Relaxed structures from a DFT study of the aqueous cleavage of the Si-N bond of Si(NHSiH3)F2-NHSiH3 (a cluster model of silicon nitride) by H3PO4; 3 further explicit waters

They can include metastable forms and fragments. Learned potentials proposed many of the starting structures.

The reactants' complex (2 F, 17 H, 2 N, 7 O, 1 P and 3 Si atoms, singlet), relaxed in B3LYP-D4 in a continuum of water:
32
pbc="F F F"
F -3.953 0.422 -1.004
Si -2.47 0.525 -0.376
F -2.31 -0.982 0.214
N -1.406 0.878 -1.626
Si -1.451 0.523 -3.328
N -2.359 1.571 0.94
Si -1.872 3.243 1.044
O 0.91 0.208 1.348
P 1.718 0.546 0.037
O 3.24 0.692 0.401
O 1.64 -0.724 -0.89
O 1.203 1.787 -0.585
O 1.443 -2.26 2.103
O 4.068 -1.483 1.576
O -0.031 -2.624 -0.205
H -0.519 1.304 -1.313
H -0.206 -0.175 -3.732
H -2.622 -0.345 -3.591
H -1.568 1.762 -4.138
H -2.63 1.155 1.835
H -1.656 3.738 -0.332
H -0.626 3.389 1.834
H -2.934 4.04 1.707
H 1.097 -0.695 1.752
H 3.637 -0.14 0.832
H 0.962 -1.436 -0.666
H 3.203 -1.901 1.791
H 0.908 -2.664 1.384
H 1.117 -2.634 2.936
H 4.51 -2.101 0.974
H -0.925 -2.251 -0.1
H -0.119 -3.367 -0.823

The products' complex (2 F, 17 H, 2 N, 7 O, 1 P and 3 Si atoms, singlet), relaxed in B3LYP-D4 in a continuum of water:
32
pbc="F F F"
F -1.905 2.127 -0.736
Si -1.113 0.711 -0.567
F 0.359 1.466 -0.905
N -2.84 -0.103 -0.133
Si -3.589 0.312 1.456
N 3.165 0.749 -0.625
Si 3.056 2.421 -1.357
O 1.785 0.368 1.725
P 0.586 -0.521 1.576
O -0.644 0.311 0.992
O 0.042 -0.977 3.013
O 0.734 -1.782 0.766
O 1.624 -1.314 -1.79
O -1.759 -2.822 0.149
O -1.004 -0.344 -1.826
H -3.498 0.056 -0.905
H -3.218 1.693 1.817
H -3.099 -0.665 2.444
H -5.056 0.2 1.292
H 2.68 0.673 0.313
H 4.46 2.834 -1.557
H 2.353 2.304 -2.644
H 2.384 3.294 -0.381
H -2.089 -3.268 0.942
H -2.641 -1.125 -0.135
H -0.016 -0.257 3.665
H 1.982 -2.074 -2.272
H 2.7 0.012 -1.209
H -0.846 -2.529 0.387
H 1.361 -1.649 -0.897
H -0.09 -0.55 -2.114
H 4.136 0.446 -0.484

An intermediate (2 F, 17 H, 2 N, 7 O, 1 P and 3 Si atoms, singlet), relaxed in B3LYP-D4 in a continuum of water:
32
pbc="F F F"
F -0.851 -1.45 -1.734
Si 0.387 -1.098 -0.608
F 1.467 -1.869 -1.566
N -0.502 -1.823 0.654
Si -2.105 -2.494 0.564
N 1.898 -0.723 0.602
Si 3.454 -0.159 -0.127
O -1.87 1.387 -0.087
P -0.533 1.83 -0.781
O -0.944 2.282 -2.218
O 0.212 2.889 -0.055
O 0.34 0.541 -0.953
O 1.041 1.546 2.229
O -1.734 0.288 -3.664
O -1.622 0.959 2.45
H -0.099 -1.831 1.588
H -2.18 -3.665 -0.343
H -3.119 -1.505 0.127
H -2.444 -2.942 1.939
H 2.091 -1.566 1.159
H 4.185 0.581 0.924
H 4.203 -1.361 -0.54
H 3.148 0.719 -1.269
H 1.604 1.998 2.874
H -1.268 1.534 -2.834
H 1.582 -0.008 1.287
H 0.889 2.185 1.494
H -2.089 1.619 2.985
H -1.435 -0.448 -3.09
H -1.229 0.194 -4.487
H -0.661 1.167 2.557
H -1.814 1.222 0.921

An intermediate (2 F, 17 H, 2 N, 7 O, 1 P and 3 Si atoms, singlet), relaxed in B3LYP-D4 in a continuum of water:
32
pbc="F F F"
F -1.17 1.766 1.236
Si -1.016 0.283 0.335
F -0.782 -1.172 -0.602
N -0.343 -0.524 1.725
Si -0.29 -2.254 1.944
N -2.667 0.324 -0.133
Si -3.51 -0.78 -1.164
O 0.057 3.146 -2.105
P 0.856 2.361 -0.987
O 2.249 2.183 -1.465
O 0.8 3.215 0.339
O 0.119 1.033 -0.715
O 2.48 0.026 1.721
O 3.218 -0.103 -0.717
O 1.588 -1.754 -1.792
H -0.467 -0.005 2.595
H 0.008 -2.493 3.379
H 0.788 -2.867 1.133
H -1.569 -2.931 1.615
H -3.218 1.098 0.235
H -3.531 -2.17 -0.642
H -2.958 -0.829 -2.542
H -4.915 -0.301 -1.25
H -0.873 3.349 -1.898
H 1.498 -0.111 1.709
H 0.049 2.931 0.917
H 2.608 0.93 2.05
H 2.964 -0.074 0.285
H 2.594 -0.8 -1.152
H 2.922 0.799 -1.076
H 1.796 -2.683 -1.604
H 0.715 -1.59 -1.373

An intermediate (2 F, 17 H, 2 N, 7 O, 1 P and 3 Si atoms, singlet), relaxed in B3LYP-D4 in a continuum of water:
32
pbc="F F F"
F 2.027 0.696 -1.187
Si 1.535 -0.513 -0.203
F 3.101 -0.647 0.424
N 0.999 0.119 1.47
Si 0.475 -1.174 2.651
N 1.434 -2.18 -0.555
Si 0.109 -3.045 -1.272
O -2.574 0.124 -1.072
P -1.185 0.816 -0.871
O -1.027 1.576 -2.228
O -0.134 -0.326 -0.784
O -1.095 1.697 0.339
O 0.639 3.527 -2.297
O -3.352 -1.51 0.784
O 0.859 3.624 0.4
H 0.216 0.796 1.337
H 0.085 -0.466 3.886
H -0.661 -1.868 2.025
H 1.641 -2.05 2.857
H 2.267 -2.731 -0.352
H 0.566 -4.454 -1.397
H -1.114 -3.039 -0.433
H -0.249 -2.557 -2.626
H -2.866 -0.503 -0.329
H 0.523 4.437 0.806
H 1.77 0.657 1.888
H -2.659 -2.181 0.904
H 1.487 3.275 -2.694
H -0.337 2.336 -2.262
H -3.429 -1.074 1.649
H 0.828 3.667 -1.332
H 0.123 2.971 0.472

A reactant or product on its own (2 F, 6 H, 1 N, 4 O, 1 P and 2 Si atoms, singlet), relaxed in B3LYP-D4 in a continuum of water:
16
pbc="F F F"
O 0.999 0.167 -1.923
P 1.545 -0.651 -0.833
O 3.109 -0.565 -0.759
O 1.27 -2.2 -0.889
O 1.012 -0.214 0.595
Si 0.175 0.976 1.333
F 0.174 0.563 2.875
F 1.032 2.323 1.308
N -1.341 1.2 0.669
Si -2.314 0.182 -0.374
H 3.549 -1.069 -0.049
H 0.331 -2.463 -0.92
H -1.796 2.078 0.938
H -3.654 -0.004 0.231
H -1.618 -1.119 -0.49
H -2.473 0.796 -1.712
